Relaxed point defects in MgInAlO4 (Cmcm)

Each is one defect in a periodic cell, named by the atoms that it adds and removes. Nearby atoms may have rearranged, and its site needn't be the most stable one. Unless it was free, the lattice is the bulk crystal's, which may come from another functional.

One interstitial Al atom (Al13In12Mg12O48, charge +3), relaxed in r2SCAN:
85
Lattice="8.6629 -4.3943 0 0 8.7885 6.3838 0 -8.7885 6.3838" pbc="T T T"
O 7.047 -4.307 1.593
Al 5.568 -3.215 1.593
Mg 7.57 -1.755 1.593
Mg 2.856 -1.084 1.592
O 1.377 0.272 1.591
O 2.915 2.341 2.879
O 5.982 -2.161 2.953
O 0.053 -2.182 3.059
O 0.199 2.192 3.053
In 8.602 -4.489 3.177
In 2.825 -4.378 3.186
O 3.016 -2.227 3.241
In 5.739 0.002 3.207
O 5.834 -6.711 3.466
Al 0.056 3.077 4.631
Al 2.898 -1.319 4.73
O 7.314 -0.163 4.678
O 1.552 -0.103 4.706
Mg 2.906 1.439 4.698
Mg 8.625 1.414 4.748
Al 5.76 3.076 4.676
O 1.36 4.314 4.717
Mg 8.625 -7.374 4.822
O 7.159 -4.552 4.831
O 4.451 -4.482 4.78
Mg 5.845 -2.978 4.78
O 4.249 -0.11 4.753
O 4.45 4.306 4.792
O 7.313 -8.951 4.891
Mg 2.904 -7.348 4.871
Al 0.055 -5.711 4.938
Al 5.76 -5.712 4.893
O 1.359 -4.475 4.853
O 8.636 -2.246 6.102
O 5.833 2.077 6.103
O 2.785 -2.19 6.245
In 2.964 -4.269 6.336
In 0.138 0.055 6.347
O 3.015 6.562 6.326
In 5.739 -8.786 6.36
In 5.804 -0.042 6.37
In 8.602 4.299 6.392
In 2.825 4.411 6.384
O 0.198 -6.596 6.517
O 5.613 -6.548 6.507
O 5.678 -2.172 6.543
O 2.875 2.285 6.462
O 0.052 6.606 6.51
O 5.982 -10.949 6.616
O 8.527 -6.549 6.631
O 2.916 -6.447 6.689
O 7.283 -8.592 7.975
O 4.367 -8.486 7.976
Al 1.555 -6.64 7.976
Al 4.273 -6.57 7.977
Mg 6.938 -6.108 7.977
O 1.475 -4.487 7.977
O 4.444 -4.456 7.977
O 7.294 -4.169 7.977
Al 0.19 -3.291 7.977
Al 5.784 -3.188 7.977
Mg 8.611 -1.488 7.977
Mg 3.018 -1.31 7.975
O 7.304 0.099 7.977
O 1.591 0.173 7.976
O 4.304 0.243 7.976
Al 2.917 1.414 7.976
Mg 5.754 2.829 7.977
O 4.347 4.348 7.977
O 1.324 4.432 7.977
Al 0.026 5.669 7.977
O 8.526 -6.549 9.323
O 5.612 -6.549 9.447
O 5.677 -2.172 9.41
O 2.875 2.285 9.49
In 2.964 -4.269 9.619
In 5.804 -0.042 9.582
In 0.138 0.055 9.606
O 2.785 -2.189 9.706
O 8.637 -2.246 9.851
O 7.159 -4.551 11.122
Mg 5.844 -2.978 11.174
Al 2.898 -1.318 11.221
O 1.551 -0.102 11.245
O 4.249 -0.108 11.198

One interstitial In atom (Al12In13Mg12O48, charge +3), loosely relaxed in r2SCAN:
85
Lattice="8.6629 -4.3943 0 0 8.7885 6.3838 0 -8.7885 6.3838" pbc="T T T"
O 4.46 -4.244 1.591
O 7.164 -4.147 1.591
Al 5.766 -2.993 1.594
Mg 2.791 -1.494 1.587
O 4.164 0.026 1.592
O 1.473 0.078 1.593
O 8.535 -6.575 3.038
O 5.722 -2.122 3.1
O 2.87 2.15 3.083
In 8.655 -4.438 3.201
In 3.017 -4.337 3.22
In 5.659 -0.005 3.184
O 5.647 -6.566 3.323
O 2.835 -2.248 3.419
O 0 2.077 3.472
Al 8.616 -10.105 4.661
Mg 2.822 -7.403 4.729
O 1.351 -4.559 4.711
Al 5.756 3.076 4.705
O 7.318 -8.865 4.816
Al 5.754 -5.711 4.844
O 7.116 -4.518 4.822
Mg 0.039 -2.977 4.811
Mg 5.794 -2.973 4.836
O 7.325 -0.073 4.753
Mg 2.826 1.386 4.849
Mg 0.06 5.812 4.78
O 4.41 -4.496 4.873
Al 2.885 -1.328 4.883
Al 8.618 -1.319 4.901
O 1.493 -0.17 4.88
O 4.214 -0.113 4.875
O 1.357 4.223 4.859
O 8.652 -11.105 6.091
O 2.813 6.536 6.137
O 5.635 2.219 6.224
O 5.853 -6.649 6.314
In 5.877 0.162 6.315
In 3.023 4.45 6.346
In 5.657 -8.793 6.386
In 2.738 -4.559 6.372
In 8.604 -4.385 6.367
O 2.899 -2.285 6.401
In 8.656 4.352 6.368
O 5.706 -10.91 6.471
O 2.856 -6.635 6.495
O 8.547 -2.156 6.52
O 8.519 2.218 6.549
O 0.101 -2.156 6.635
O 5.944 -2.005 6.581
O 2.739 2.245 6.634
Mg 8.562 -10.368 7.974
O 7.161 -8.86 7.976
Al 8.36 -7.622 7.988
Al 2.859 -7.541 7.98
Mg 5.735 -5.528 7.966
O 4.149 -4.356 7.973
O 1.192 -4.313 7.978
O 7.217 -4.072 7.976
In 4.404 -2.271 7.974
Al 7.214 -2.141 7.977
Mg 1.687 -1.828 7.974
O 7.35 -0.066 7.978
O 4.409 0.018 7.975
O 1.522 0.143 7.977
Al 3.056 1.117 7.981
Mg 1.189 2.715 7.973
Mg 5.885 3.08 7.963
O 1.521 4.64 7.976
Al 0.008 5.605 7.984
O 0.113 -2.16 9.338
O 2.736 2.244 9.328
O 8.545 -2.156 9.429
O 5.943 -2.006 9.371
O 2.902 -2.283 9.543
O 5.865 -6.647 9.615
In 2.739 -4.562 9.578
In 8.603 -4.39 9.585
In 5.873 0.162 9.634
O 4.412 -4.494 11.071
O 7.117 -4.52 11.128
Mg 5.798 -2.973 11.118
Al 2.884 -1.327 11.061
O 1.491 -0.168 11.075
O 4.211 -0.112 11.076

One interstitial In atom (Al12In13Mg12O48, charge +1), loosely relaxed in r2SCAN:
85
Lattice="8.6629 -4.3943 0 0 8.7885 6.3838 0 -8.7885 6.3838" pbc="T T T"
Al 5.736 -3.053 1.49
O 4.443 -4.257 1.56
O 7.155 -4.199 1.57
Mg 2.83 -1.51 1.617
O 1.518 0.032 1.608
O 4.202 0.001 1.644
O 6.024 -1.999 2.84
O 0.067 -2.159 3.034
O 2.877 2.257 2.984
In 0.097 -0.075 3.187
In 5.745 0.074 3.194
O 5.873 -6.656 3.278
In 2.938 -4.358 3.25
O 2.977 -2.259 3.399
O 8.5 -2.395 3.538
O 4.857 -4.289 4.427
O 1.121 -4.565 4.551
Mg 6.448 -2.889 4.558
Al 8.431 -10.136 4.712
Mg 2.901 -7.49 4.652
Al 5.914 -5.696 4.719
O 1.641 -0.004 4.74
O 7.202 -8.857 4.817
Mg 8.592 -7.363 4.786
O 7.379 -4.673 4.838
Al 2.958 -1.19 4.76
O 7.351 -0.197 4.809
O 4.326 -0.035 4.775
Mg 3.011 1.508 4.767
Al 5.814 3.081 4.814
O 4.415 4.224 4.785
O 1.401 4.257 4.823
Mg 0.015 5.763 4.813
Al 0.107 3.052 4.89
O 5.71 -6.59 6.197
O 0.05 -6.491 6.317
In 3.981 -3.662 6.258
O 8.644 -2.307 6.327
O 2.956 -1.869 6.325
O 5.81 2.105 6.251
O 2.957 6.495 6.253
O 5.855 -10.877 6.437
In 0.013 -8.76 6.382
In 5.628 -8.738 6.353
O 2.881 -6.927 6.442
In 0.215 -0.05 6.415
In 5.832 -0.029 6.384
In 2.922 4.394 6.384
In 1.859 -5.132 6.51
O 5.788 -2.298 6.45
O 2.879 2.293 6.514
O 0.025 6.683 6.516
O 0.126 -2.196 6.569
O 7.127 -8.507 7.928
O 7.39 0.061 7.947
Al 2.885 -7.602 8.008
Al 8.593 -7.486 8.047
Mg 5.915 -5.821 7.981
O 7.304 -4.325 7.95
O 4.317 0.177 7.978
Al 2.974 1.383 7.97
Mg 0.188 2.98 8.029
Mg 5.829 3.025 7.954
O 1.427 4.563 7.983
Al 0.029 5.707 7.954
Al 6.075 -3.046 8.055
Mg 2.94 -1.301 8.114
O 1.627 0.189 8.073
Mg 8.051 -10.296 8.211
O 4.724 -4.224 8.219
O 0.987 -4.499 8.341
O 5.892 -2.044 9.439
O 2.952 2.336 9.425
O 8.644 -6.527 9.488
In 2.905 -4.432 9.516
In 5.82 0.047 9.545
In 0.023 -0.047 9.605
O 5.788 -6.631 9.734
O 2.902 -2.338 9.726
O 8.625 -2.349 9.712
Mg 5.653 -2.981 11.118
O 4.216 -0.189 11.077
O 7.115 -4.455 11.203
Al 2.87 -1.385 11.18
O 1.527 -0.18 11.171

One interstitial In atom (Al12In13Mg12O48, charge +2, atomic moments summing to 0.8 μB), loosely relaxed in r2SCAN:
85
Lattice="8.6629 -4.3943 0 0 8.7885 6.3838 0 -8.7885 6.3838" pbc="T T T"
O 4.451 -4.272 1.55
Al 5.733 -3.059 1.5
O 7.166 -4.193 1.577
Mg 2.829 -1.477 1.604
O 4.21 0.033 1.628
O 1.531 0.085 1.581
O 6.01 -2.005 2.852
O 0.091 -2.151 3.036
O 2.86 2.271 3.011
In 2.932 -4.37 3.2
In 0.118 -0.069 3.178
In 5.725 0.068 3.205
O 5.88 -6.673 3.257
O 2.989 -2.273 3.372
O 8.505 -2.39 3.529
O 4.799 -4.349 4.451
O 1.178 -4.55 4.615
Mg 6.502 -2.864 4.558
Al 8.442 -10.129 4.697
Mg 2.933 -7.463 4.684
Al 5.927 -5.722 4.7
O 7.225 -8.852 4.794
Mg 8.594 -7.346 4.79
O 7.365 -4.666 4.812
Al 2.937 -1.232 4.753
O 7.341 -0.203 4.805
O 4.312 -0.087 4.801
O 1.633 -0.035 4.755
Mg 8.661 1.373 4.825
Mg 3.012 1.475 4.78
Al 5.816 3.084 4.804
O 4.425 4.238 4.788
O 1.392 4.271 4.832
Al 0.111 3.058 4.881
O 5.745 -6.598 6.188
In 4.048 -3.663 6.231
O 5.812 2.106 6.239
O 0.066 -6.477 6.313
O 8.608 -2.314 6.307
O 2.864 -2.018 6.296
O 2.977 6.497 6.252
In 0.006 -8.77 6.381
In 5.664 -8.738 6.355
In 0.18 -0.051 6.412
In 5.837 -0.019 6.386
In 2.921 4.393 6.384
O 5.894 -10.869 6.458
O 2.978 -6.773 6.47
In 1.793 -5.128 6.538
O 5.774 -2.312 6.453
O 2.862 2.29 6.516
O 0.028 6.682 6.528
O 0.097 -2.191 6.579
O 7.382 0.059 7.949
Mg 5.845 3.021 7.942
O 7.142 -8.517 7.955
Al 2.906 -7.558 8.013
Mg 5.913 -5.837 7.977
O 7.281 -4.33 7.972
O 4.297 0.141 7.958
O 1.612 0.174 8.05
Al 2.967 1.368 7.97
Mg 0.177 2.975 8.004
O 1.418 4.548 7.979
Al 0.027 5.703 7.963
Al 8.579 -7.462 8.067
Al 6.062 -3.054 8.068
Mg 2.908 -1.327 8.082
Mg 8.002 -10.32 8.21
O 4.666 -4.239 8.152
O 1.046 -4.439 8.316
O 2.95 2.322 9.428
O 8.634 -6.511 9.509
O 5.876 -2.062 9.452
In 5.803 0.031 9.541
In 2.911 -4.42 9.566
In 0.039 -0.032 9.609
O 5.759 -6.639 9.731
O 2.902 -2.323 9.723
O 8.64 -2.333 9.699
Mg 5.664 -2.976 11.144
O 4.232 -0.175 11.101
O 7.123 -4.453 11.202
Al 2.878 -1.369 11.181
O 1.546 -0.143 11.193

O in place of one Mg atom (Al12In12Mg11O49, charge -2), relaxed in r2SCAN:
84
Lattice="8.6629 -4.3943 0 0 8.7885 6.3838 0 -8.7885 6.3838" pbc="T T T"
O 4.212 -4.247 1.603
O 7.226 -4.152 1.584
Mg 4.143 -2.114 1.613
O 1.438 0.169 1.593
Al 7.111 -2.298 1.773
O 5.752 -1.989 2.978
O 8.637 -6.552 3.085
O 2.809 2.241 3.086
In 2.834 -4.434 3.187
In 0.057 -0.039 3.177
In 5.697 0.133 3.24
O 5.729 -6.611 3.255
O 2.984 -2.31 3.292
O 8.296 -2.318 3.296
Al 8.611 -10.062 4.609
O 7.293 -8.867 4.744
Al 5.744 -5.7 4.739
Mg 5.755 -2.944 4.729
Al 2.893 -1.35 4.719
Al 8.561 -1.348 4.703
Mg 2.86 -7.415 4.838
Mg 8.661 -7.367 4.827
O 1.309 -4.531 4.773
O 4.406 -4.504 4.787
O 7.098 -4.52 4.764
O 1.521 -0.159 4.785
O 4.198 -0.089 4.822
O 7.261 -0.093 4.827
Mg 2.824 1.397 4.823
Mg 8.649 1.368 4.758
O 1.288 4.208 4.75
O 4.409 4.295 4.846
Al 5.745 3.102 4.86
O 8.514 -11.273 5.871
O 8.65 -2.318 6.147
O 5.756 -6.614 6.209
O 2.909 -2.284 6.173
O 5.739 2.18 6.338
O 3.031 6.47 6.289
In 5.793 -8.7 6.416
In 2.866 -4.415 6.401
In 8.611 -4.421 6.378
In 5.714 0.038 6.432
In 2.803 4.359 6.404
In 0.068 8.626 6.425
O 2.864 -6.528 6.543
O 5.802 -2.108 6.546
O 8.656 2.159 6.503
O 8.62 -6.526 6.554
O 2.821 2.222 6.559
O 5.881 -10.796 6.731
O 8.562 -10.525 7.144
Mg 8.573 -1.436 7.861
O 4.239 -8.637 7.991
Al 2.803 -7.527 7.997
Al 8.651 -7.526 8.008
Mg 5.786 -5.804 7.981
O 4.447 -4.271 7.997
O 7.109 -4.25 7.991
O 1.57 -3.901 8.008
Al 5.755 -3.037 8.035
Mg 2.696 -1.575 7.985
O 4.159 0.035 8.004
O 1.485 0.074 7.982
O 7.264 0.11 7.995
Al 2.846 1.273 8.017
Al 8.646 1.301 8.009
Mg 5.72 3.299 7.99
O 1.25 4.437 7.984
O 7.173 -8.495 8.076
O 8.629 -6.506 9.449
O 5.795 -2.127 9.534
O 2.832 2.204 9.489
In 2.9 -4.416 9.591
In 8.629 -4.405 9.599
O 8.644 -2.28 9.59
In 5.708 0.029 9.571
O 5.705 -6.571 9.766
O 2.929 -2.281 9.789
O 7.116 -4.532 11.219
Al 2.926 -1.358 11.245
O 1.549 -0.178 11.186
O 4.244 -0.109 11.212
Mg 5.785 -2.945 11.363

O in place of one Mg atom (Al12In12Mg11O49, charge -1, atomic moments summing to 0.8 μB), loosely relaxed in r2SCAN:
84
Lattice="8.6629 -4.3943 0 0 8.7885 6.3838 0 -8.7885 6.3838" pbc="T T T"
Al 5.838 -3.009 1.532
O 7.117 -4.292 1.561
O 4.46 -4.222 1.56
Mg 2.896 -1.366 1.628
O 1.493 0.124 1.572
O 0.001 -2.096 3.023
O 5.66 -2.056 2.959
O 2.751 2.264 3.072
In 2.949 -4.347 3.194
In 0.027 0.01 3.192
In 5.765 0.033 3.199
O 5.747 -6.685 3.318
O 2.852 -2.249 3.33
O 8.231 -2.483 3.73
Mg 6.217 -2.911 4.63
Al 0.029 -5.594 4.707
O 4.45 -4.473 4.747
O 7.326 -8.865 4.776
Mg 2.919 -7.374 4.773
Mg 8.641 -7.279 4.797
Al 5.727 -5.72 4.775
O 7.166 -4.68 4.83
O 1.354 -4.437 4.769
Al 2.949 -1.34 4.8
O 1.59 -0.139 4.807
O 4.263 -0.106 4.802
O 7.323 -0.127 4.843
Mg 2.915 1.403 4.792
O 1.352 4.228 4.811
O 4.421 4.279 4.814
Mg 0.011 5.745 4.759
Al 0.002 3.041 4.913
Al 5.759 3.065 4.853
O 0.023 -6.74 6.113
O 5.627 -6.671 6.202
O 2.971 -2.253 6.262
O 5.8 2.101 6.297
O 2.887 6.523 6.296
O 5.819 -10.884 6.429
In 5.759 -8.759 6.408
In 2.943 -4.364 6.389
O 5.883 -2.17 6.441
In 0.048 0 6.388
In 5.78 -0.039 6.403
O 0.095 2.116 6.393
In 8.647 4.254 6.409
In 2.885 4.398 6.396
O 2.761 -6.482 6.476
O 2.945 2.274 6.529
O 0.02 6.579 6.498
O 0.032 -2.1 6.552
O 8.259 -10.474 7.23
Al 5.81 -3.115 7.91
O 4.155 -8.601 7.97
O 7.07 -8.226 8.003
Al 2.795 -7.399 7.955
Mg 5.937 -5.952 7.99
O 4.495 -4.339 7.981
O 7.168 -4.31 7.993
O 1.508 -4.061 7.98
Al 0.023 -3.111 7.989
Mg 2.834 -1.474 8.022
O 1.566 0.114 8.025
O 4.23 0.085 7.984
O 7.334 0.103 8.016
Al 2.904 1.321 7.983
Mg 5.746 3.008 7.999
O 1.362 4.51 8.014
Al 0.008 5.701 7.991
Mg 0.021 2.988 8.066
O 5.825 -2.127 9.358
O 2.894 2.3 9.425
O 0.031 -2.122 9.46
In 2.895 -4.418 9.554
In 0.01 -0.026 9.589
In 5.759 -0.009 9.571
O 5.674 -6.644 9.795
O 2.955 -2.293 9.783
O 0.027 2.097 9.774
Mg 5.748 -2.989 11.093
O 7.12 -4.517 11.203
Al 2.892 -1.334 11.215
O 1.543 -0.12 11.209
O 4.234 -0.133 11.169

O in place of one Mg atom (Al12In12Mg11O49, charge +1, atomic moments summing to 0.9 μB), loosely relaxed in r2SCAN:
84
Lattice="8.6629 -4.3943 0 0 8.7885 6.3838 0 -8.7885 6.3838" pbc="T T T"
O 7.162 -4.292 1.559
O 4.487 -4.211 1.593
Al 5.875 -3.028 1.59
Mg 2.901 -1.395 1.585
O 1.496 0.093 1.553
O 0.03 -2.136 3.042
O 5.951 -2.127 3.09
O 2.692 2.249 3.095
In 2.938 -4.38 3.174
In 0.01 -0.039 3.175
In 5.762 0.015 3.203
O 5.777 -6.682 3.302
O 2.974 -2.267 3.306
O 0.01 2.087 3.347
Al 0.01 -5.574 4.608
O 7.317 -8.865 4.775
Mg 2.915 -7.379 4.786
Al 5.772 -5.73 4.754
O 1.36 -4.461 4.76
O 4.443 -4.508 4.775
O 7.137 -4.541 4.77
Mg 5.795 -2.997 4.824
Mg 0.002 -2.921 4.809
Al 2.912 -1.341 4.776
O 1.551 -0.15 4.778
O 4.252 -0.132 4.792
O 7.314 -0.147 4.795
Mg 2.903 1.389 4.827
Al 0.007 3.074 4.819
Al 5.765 3.063 4.82
O 1.354 4.253 4.8
O 4.419 4.264 4.803
Mg 0.001 5.75 4.761
O 5.694 -6.658 6.206
O 0.035 -6.567 6.208
O 2.917 -2.281 6.227
O 0.012 2.084 6.235
O 2.9 6.509 6.25
O 5.794 2.101 6.263
In 5.732 -8.761 6.386
In 2.923 -4.387 6.382
In 0.006 -0.015 6.393
In 5.782 -0.019 6.402
In 8.656 4.208 6.408
In 2.896 4.397 6.402
O 5.857 -10.875 6.511
O 2.776 -6.501 6.504
O 8.656 -6.503 6.546
O 2.909 2.287 6.544
O 0.01 6.546 6.509
O 5.79 -2.132 6.551
O 8.63 -10.244 7.292
O 4.171 -8.62 7.997
O 7.136 -8.434 7.98
Al 8.639 -7.5 7.982
Al 2.787 -7.435 7.973
Mg 5.82 -5.856 7.973
O 4.442 -4.316 8.004
O 7.127 -4.281 7.995
O 1.443 -4.126 7.966
Al 5.771 -3.083 8.006
Mg 2.855 -1.432 7.972
O 1.54 0.133 7.997
O 4.219 0.106 7.98
O 7.33 0.067 8.007
Al 2.894 1.332 7.996
Mg 0.011 2.933 7.963
Mg 5.755 2.999 7.973
O 1.359 4.473 8.004
Al 0.006 5.664 8.001
O 8.641 -6.53 9.445
O 2.894 2.291 9.449
O 5.781 -2.124 9.458
In 2.88 -4.403 9.583
In 8.657 -4.429 9.567
In 5.749 -0.009 9.566
O 5.672 -6.65 9.745
O 2.881 -2.28 9.724
O 0.007 2.085 9.723
O 7.131 -4.506 11.217
Mg 5.731 -2.984 11.182
Al 2.871 -1.337 11.177
O 1.512 -0.113 11.21
O 4.215 -0.134 11.17

O in place of one Al atom (Al11In12Mg12O49, charge +1), loosely relaxed in r2SCAN:
84
Lattice="8.6629 -4.3943 0 0 8.7885 6.3838 0 -8.7885 6.3838" pbc="T T T"
In 8.654 -4.389 0.004
O 4.409 -4.286 1.594
O 7.108 -4.296 1.593
Al 5.765 -3.081 1.596
Mg 2.866 -1.435 1.593
O 1.528 0.112 1.593
O 8.642 -6.5 3.091
O 5.743 -2.182 3.082
O 2.988 2.205 3.086
In 2.882 -4.388 3.2
In 8.654 -4.39 3.181
In 5.722 -0.054 3.19
O 5.746 -6.678 3.332
O 2.871 -2.284 3.339
O 0.021 2.099 3.331
Al 8.66 -1.297 4.748
Mg 8.646 1.394 4.744
Al 8.659 -10.086 4.816
O 7.306 -8.898 4.808
Mg 2.875 -7.412 4.756
Mg 8.645 -7.396 4.828
Al 5.786 -5.754 4.8
O 7.16 -4.554 4.847
O 1.341 -4.495 4.813
O 4.451 -4.541 4.805
Mg 5.781 -3.015 4.81
Al 2.87 -1.364 4.806
O 4.207 -0.152 4.805
O 7.308 -0.109 4.764
Mg 2.875 1.376 4.814
Al 5.786 3.033 4.771
O 4.451 4.246 4.768
O 1.341 4.295 4.757
O 1.496 -0.166 4.857
O 0.022 -6.69 6.234
O 5.929 -6.709 6.248
O 5.751 2.11 6.238
O 2.874 6.504 6.231
O 2.783 -2.314 6.262
O 8.64 -2.162 6.254
In 5.72 -8.844 6.384
In 2.934 -4.454 6.39
In 5.772 -0.001 6.38
In 0.001 0.185 6.39
In 2.882 4.398 6.37
O 5.742 -10.97 6.493
O 2.992 -6.585 6.486
O 5.75 -2.113 6.521
O 2.85 2.287 6.519
O 8.65 2.289 6.482
O 0.012 -2.11 6.817
Mg 8.657 -10.132 7.975
O 7.114 -8.92 7.978
O 4.201 -8.712 7.979
Al 2.888 -7.478 7.979
Mg 5.848 -5.832 7.977
O 1.565 -4.562 7.978
O 4.503 -4.311 7.979
O 7.172 -4.231 7.977
Al 5.775 -3.055 7.98
O 0.005 -2.861 7.978
Mg 2.845 -1.418 7.975
O 4.203 0.116 7.979
O 1.509 0.156 7.976
O 7.301 0.176 7.977
Al 2.888 1.349 7.977
Al 8.651 1.386 7.979
Mg 5.749 2.974 7.977
Mg 0.015 3.096 7.975
O 1.347 4.587 7.977
O 0.016 -2.111 9.141
O 5.742 -2.113 9.44
O 2.841 2.288 9.437
In 2.932 -4.451 9.567
In 5.772 0 9.576
In 0.004 0.184 9.563
O 5.928 -6.709 9.706
O 2.777 -2.309 9.693
O 8.632 -2.162 9.695
O 7.161 -4.557 11.105
Mg 5.783 -3.018 11.149
Al 2.87 -1.362 11.149
O 1.496 -0.167 11.096
O 4.207 -0.15 11.153

O in place of one Al atom (Al11In12Mg12O49, charge -1), loosely relaxed in r2SCAN:
84
Lattice="8.6629 -4.3943 0 0 8.7885 6.3838 0 -8.7885 6.3838" pbc="T T T"
O 4.411 -4.294 1.595
O 7.108 -4.313 1.596
Al 5.784 -3.076 1.597
Mg 2.879 -1.446 1.594
O 1.528 0.098 1.597
O 4.188 0.073 1.596
O 5.695 -2.222 3.106
O 0.003 -2.101 3.098
O 2.941 2.21 3.076
In 2.892 -4.404 3.196
In 8.658 -4.363 3.177
In 5.765 -0.071 3.165
O 5.799 -6.661 3.347
O 2.866 -2.288 3.344
O 0.041 2.145 3.297
Al 0.012 3.113 4.739
Mg 0.014 5.822 4.7
O 7.331 -8.878 4.806
Mg 2.908 -7.414 4.765
Al 0.01 -5.677 4.835
Al 5.812 -5.747 4.804
O 4.449 -4.566 4.804
O 1.362 -4.493 4.813
O 7.161 -4.524 4.834
Mg 5.762 -3.029 4.818
Al 2.901 -1.357 4.812
O 1.525 -0.153 4.827
O 4.238 -0.145 4.784
O 7.332 -0.088 4.768
Mg 2.907 1.376 4.81
Al 5.812 3.042 4.77
O 4.451 4.224 4.772
O 1.362 4.298 4.76
Mg 0.013 -2.968 4.877
O 5.913 -6.703 6.238
O 2.825 -2.325 6.237
O 5.802 2.127 6.226
O 0.014 2.237 6.236
O 2.866 6.498 6.229
O 0.04 -6.644 6.277
In 8.658 -13.153 6.4
In 5.764 -8.861 6.41
In 2.957 -4.459 6.403
In 5.788 0.007 6.389
In 0.02 0.191 6.386
In 2.892 4.384 6.377
O 5.695 -11.011 6.472
O 2.941 -6.58 6.499
O 5.795 -2.113 6.507
O 2.861 2.256 6.535
O 0.006 6.687 6.48
O 0.146 -1.993 6.776
O 7.068 -9.025 7.979
Al 2.89 -7.489 7.98
O 8.017 -6.788 7.977
Mg 6.009 -5.838 7.979
Mg 0.078 -5.551 7.979
O 4.553 -4.353 7.98
O 1.583 -4.237 7.979
O 7.192 -4.155 7.98
Al 5.752 -3.028 7.98
Mg 1.91 -2.045 7.978
O 1.536 0.11 7.979
O 7.349 0.161 7.98
O 4.401 0.291 7.979
Al 2.934 1.251 7.98
Mg 5.705 2.941 7.978
Mg 0.045 3.079 7.979
O 1.371 4.588 7.978
Al 0.004 5.782 7.981
O 0.144 -1.994 9.178
O 2.855 2.256 9.425
O 5.79 -2.114 9.454
In 2.957 -4.458 9.557
In 5.787 0.007 9.57
In 0.022 0.189 9.572
O 5.911 -6.702 9.719
O 2.82 -2.324 9.721
O 0.009 2.237 9.721
O 7.162 -4.524 11.124
Mg 5.765 -3.029 11.143
Al 2.899 -1.357 11.147
O 1.523 -0.152 11.134
O 4.237 -0.146 11.174

O in place of one Al atom (Al11In12Mg12O49, charge -3), loosely relaxed in r2SCAN:
84
Lattice="8.6629 -4.3943 0 0 8.7885 6.3838 0 -8.7885 6.3838" pbc="T T T"
Mg 2.792 -1.434 1.47
O 4.424 -4.318 1.564
O 7.088 -4.316 1.586
Al 5.771 -3.091 1.602
O 1.514 0.141 1.56
O 5.741 -2.154 3.061
In 5.764 -0.01 3.133
O 2.842 2.223 3.057
In 2.894 -4.422 3.179
O 2.88 -2.282 3.231
O 8.617 -2.224 3.185
In 0.008 0.035 3.151
O 5.841 -6.651 3.27
O 0.045 -2.121 3.27
Al 6.083 3.031 4.564
Al 5.839 -5.724 4.736
O 4.456 -4.541 4.729
O 7.132 -4.457 4.741
Al 2.852 -1.344 4.718
O 1.583 -0.049 4.72
Al 0.034 3.019 4.684
O 4.481 4.169 4.717
Al 8.657 -10.098 4.792
O 7.315 -8.908 4.781
Mg 2.934 -7.397 4.751
O 1.367 -4.542 4.772
Mg 5.762 -2.984 4.792
O 4.26 -0.186 4.754
O 7.361 -0.185 4.81
Mg 3.026 1.411 4.776
O 1.408 4.174 4.802
Mg 0.055 -2.997 5.015
Mg 0.15 5.617 5.252
O 5.848 -6.726 6.137
O 2.695 -2.331 6.121
O 5.94 2.11 6.064
O 2.81 6.45 6.101
O 0.049 2.145 6.182
O 8.644 -10.973 6.29
In 5.803 -0.023 6.35
In 0.035 0.079 6.345
In 2.98 4.318 6.326
In 8.626 -13.099 6.378
In 5.691 -8.835 6.353
In 2.976 -4.444 6.382
O 5.64 -10.953 6.524
O 2.921 -6.57 6.465
O 5.812 -2.127 6.516
O 2.926 2.22 6.536
O 8.626 -6.344 6.607
O 0.092 6.766 6.805
Mg 6.939 -6.481 7.816
Mg 8.653 -9.846 7.938
O 4.145 -8.743 7.928
O 7.091 -8.65 7.899
O 1.529 -4.259 7.925
O 4.39 -4.201 7.93
Mg 1.576 -2.178 7.883
O 4.48 0.375 7.936
Mg 5.717 2.883 7.854
Mg 0.043 3.006 7.914
Al 2.899 -7.454 7.959
O 7.189 -4.196 7.967
Al 5.747 -3.115 7.97
O 1.544 0.094 7.991
O 7.392 0.138 7.989
Al 2.937 1.211 7.975
O 1.385 4.538 7.962
Al 0.039 5.745 8.193
O 8.5 -6.408 9.061
O 5.755 -2.121 9.426
O 2.899 2.24 9.404
O 5.744 -6.682 9.5
In 2.974 -4.447 9.493
In 5.804 -0.008 9.548
In 8.649 -4.243 9.573
O 2.648 -2.319 9.634
O 0.043 2.227 9.674
O 8.125 -6.261 10.503
Al 2.795 -1.346 11.038
O 4.201 -0.195 11.095
O 7.087 -4.231 11.205
Mg 5.613 -2.968 11.16
O 1.531 -0.055 11.155
